Relaxed surfaces of Tl3LaS3 (P21/m)

Miller indices refer to the conventional cell with roughly a = 8.6 Å, b = 4.2 Å, c = 12.0 Å, beta = 98.4°. A slab's termination, or an adsorbate's site, needn't be the most stable one. Unless it was free, the lattice is the bulk crystal's, which may come from another functional.

A (001) slab (2 La, 6 S and 6 Tl atoms), relaxed in r2SCAN+rVV10:
14
Lattice="4.231 0 0 0 8.6269 0 0 0 24.8037" pbc="T T F"
Tl 3.173 4.622 7.945
Tl 3.173 0.031 8.224
S 1.058 6.644 8.173
Tl 1.058 2.104 10.66
S 3.173 4.514 10.917
La 1.058 6.505 10.995
S 3.173 8.41 11.219
S 1.058 2.192 13.584
La 3.173 4.098 13.809
S 1.058 6.089 13.887
Tl 3.173 8.498 14.143
Tl 1.058 1.944 16.58
S 3.173 3.959 16.63
Tl 1.058 5.981 16.859

A (102) slab (6 La, 18 S and 18 Tl atoms), relaxed in r2SCAN+rVV10:
42
Lattice="4.231 0 0 0 22.5601 0 0 0 33.1975" pbc="T T F"
Tl 3.173 2.078 7.868
Tl 1.058 20.973 9.11
S 1.058 3.604 9.164
S 3.173 0.264 10.302
Tl 3.173 5.295 10.297
La 1.058 1.969 11.483
S 1.058 19.49 11.491
Tl 3.173 9.391 12.461
S 3.173 3.468 12.644
La 3.173 20.986 12.649
Tl 1.058 5.771 13.466
S 1.058 0.144 13.697
S 1.058 10.988 13.719
Tl 1.058 17.75 13.814
Tl 3.173 12.689 14.819
S 3.173 7.714 14.922
S 3.173 19.451 15.001
Tl 3.173 1.978 15.197
S 1.058 4.314 15.973
La 1.058 9.379 16.041
Tl 1.058 20.972 16.354
Tl 3.173 16.795 16.843
La 3.173 5.828 17.156
S 3.173 10.893 17.224
Tl 1.058 13.229 18
S 1.058 18.316 18.196
S 1.058 7.493 18.276
Tl 1.058 2.518 18.378
Tl 3.173 20.017 19.383
S 3.173 4.219 19.478
S 3.173 15.062 19.501
Tl 3.173 9.436 19.731
La 1.058 16.781 20.548
S 1.058 11.738 20.554
Tl 1.058 5.816 20.737
La 3.173 13.238 21.714
S 3.173 18.277 21.707
Tl 1.058 9.912 22.901
S 1.058 14.942 22.895
S 3.173 11.603 24.033
Tl 3.173 16.794 24.088
Tl 1.058 13.129 25.329

A (100) slab (4 La, 12 S and 12 Tl atoms), relaxed in r2SCAN+rVV10:
28
Lattice="4.231 0 0 0 11.9621 0 0 0 30.9584" pbc="T T F"
Tl 1.058 6.299 7.973
S 1.058 3.492 8.408
Tl 1.058 0.642 8.677
Tl 3.173 9.805 9.875
S 3.173 6.562 10.132
La 3.173 3.631 10.29
S 3.173 0.851 10.764
S 1.058 9.65 11.899
La 1.058 6.83 12.162
S 1.058 3.959 12.286
Tl 1.058 0.892 12.786
Tl 3.173 9.922 13.902
S 3.173 6.958 14.062
Tl 3.173 4.071 14.625
Tl 1.058 7.891 16.334
S 1.058 5.004 16.896
Tl 1.058 2.04 17.056
Tl 3.173 11.07 18.173
S 3.173 8.003 18.673
La 3.173 5.132 18.796
S 3.173 2.312 19.059
S 1.058 11.111 20.195
La 1.058 8.331 20.668
S 1.058 5.4 20.827
Tl 1.058 2.157 21.084
Tl 3.173 11.32 22.282
S 3.173 8.47 22.551
Tl 3.173 5.663 22.986

A (101) slab (4 La, 12 S and 12 Tl atoms), relaxed in r2SCAN+rVV10:
28
Lattice="4.231 0 0 0 15.862 0 0 0 29.2113" pbc="T T F"
Tl 3.173 5.198 7.936
Tl 1.058 1.32 8.049
S 1.058 6.275 9.622
S 3.173 2.739 9.73
S 1.058 15.062 9.894
Tl 3.173 7.571 11.194
La 3.173 0.294 11.436
La 1.058 4.031 11.357
Tl 1.058 12.716 11.604
S 1.058 1.63 12.942
S 3.173 5.121 12.901
S 3.173 13.994 13.237
Tl 3.173 10.913 14.233
Tl 1.058 7.146 14.333
Tl 3.173 2.95 14.878
Tl 1.058 15.045 14.978
S 1.058 11.963 15.974
S 1.058 4.975 16.31
S 3.173 8.465 16.27
Tl 3.173 13.242 17.607
La 1.058 9.802 17.776
La 3.173 6.065 17.854
Tl 1.058 2.524 18.017
S 3.173 10.896 19.317
S 1.058 7.357 19.481
S 3.173 3.82 19.589
Tl 3.173 8.776 21.162
Tl 1.058 4.897 21.275

A (201) slab (6 La, 18 S and 18 Tl atoms), relaxed in r2SCAN+rVV10:
42
Lattice="4.231 0 0 0 26.7388 0 0 0 30.4675" pbc="T T F"
Tl 1.058 3.751 7.944
Tl 3.173 7.54 8.819
S 1.058 1.233 9.198
S 3.173 4.697 9.926
Tl 1.058 25.282 10.272
S 1.058 8.149 10.724
La 3.173 1.903 10.966
La 1.058 5.535 11.825
Tl 1.058 18.981 11.817
S 3.173 26.101 12.181
Tl 3.173 22.923 12.416
Tl 3.173 8.998 12.578
S 1.058 2.812 12.756
S 1.058 16.462 13.162
S 3.173 6.189 13.598
S 3.173 19.9 13.759
Tl 1.058 26.676 14.136
Tl 1.058 13.787 14.212
S 1.058 23.441 14.358
La 3.173 17.189 14.883
Tl 3.173 3.583 14.962
Tl 1.058 7.757 15.506
La 1.058 20.89 15.585
S 3.173 14.638 16.109
Tl 3.173 11.403 16.331
Tl 3.173 24.292 16.256
S 1.058 18.179 16.709
S 1.058 5.152 16.87
S 3.173 21.617 17.306
S 3.173 8.528 17.712
Tl 1.058 2.343 17.889
Tl 1.058 15.156 18.052
S 1.058 11.978 18.287
La 3.173 5.806 18.642
Tl 3.173 19.098 18.651
La 1.058 9.438 19.502
S 3.173 3.191 19.743
Tl 3.173 12.797 20.196
S 1.058 6.644 20.541
S 3.173 10.108 21.269
Tl 1.058 3.8 21.649
Tl 3.173 7.589 22.523

A (20-1) slab (6 La, 18 S and 18 Tl atoms), relaxed in r2SCAN+rVV10:
42
Lattice="4.231 0 0 0 24.0544 0 0 0 32.3097" pbc="T T F"
Tl 1.058 2.593 8.042
S 1.058 5.482 8.666
Tl 1.058 8.27 9.103
S 3.173 2.222 10.086
La 3.173 5.006 10.464
S 3.173 7.887 11.267
Tl 1.058 1.749 12.027
Tl 1.058 14.208 12.065
Tl 3.173 11.058 12.151
S 1.058 4.711 12.499
S 1.058 16.946 12.928
La 1.058 7.482 13.249
Tl 1.058 19.752 13.462
S 1.058 10.232 13.995
S 3.173 13.66 14.077
Tl 3.173 4.086 14.74
La 3.173 16.417 14.717
S 3.173 6.973 15.101
S 3.173 19.23 15.555
Tl 1.058 12.85 15.911
Tl 3.173 9.762 15.979
Tl 1.058 1.427 16.331
Tl 3.173 22.393 16.399
S 1.058 16.014 16.755
S 1.058 4.216 17.208
Tl 1.058 7.102 17.569
La 1.058 18.826 17.592
S 1.058 21.583 18.233
S 3.173 0.957 18.315
Tl 3.173 15.491 18.848
La 3.173 3.707 19.06
S 3.173 18.297 19.381
S 3.173 6.478 19.811
Tl 1.058 0.13 20.159
Tl 3.173 21.035 20.244
Tl 3.173 9.44 20.283
S 1.058 3.302 21.043
La 1.058 6.183 21.846
S 1.058 8.966 22.224
Tl 3.173 2.919 23.206
S 3.173 5.707 23.644
Tl 3.173 8.595 24.268
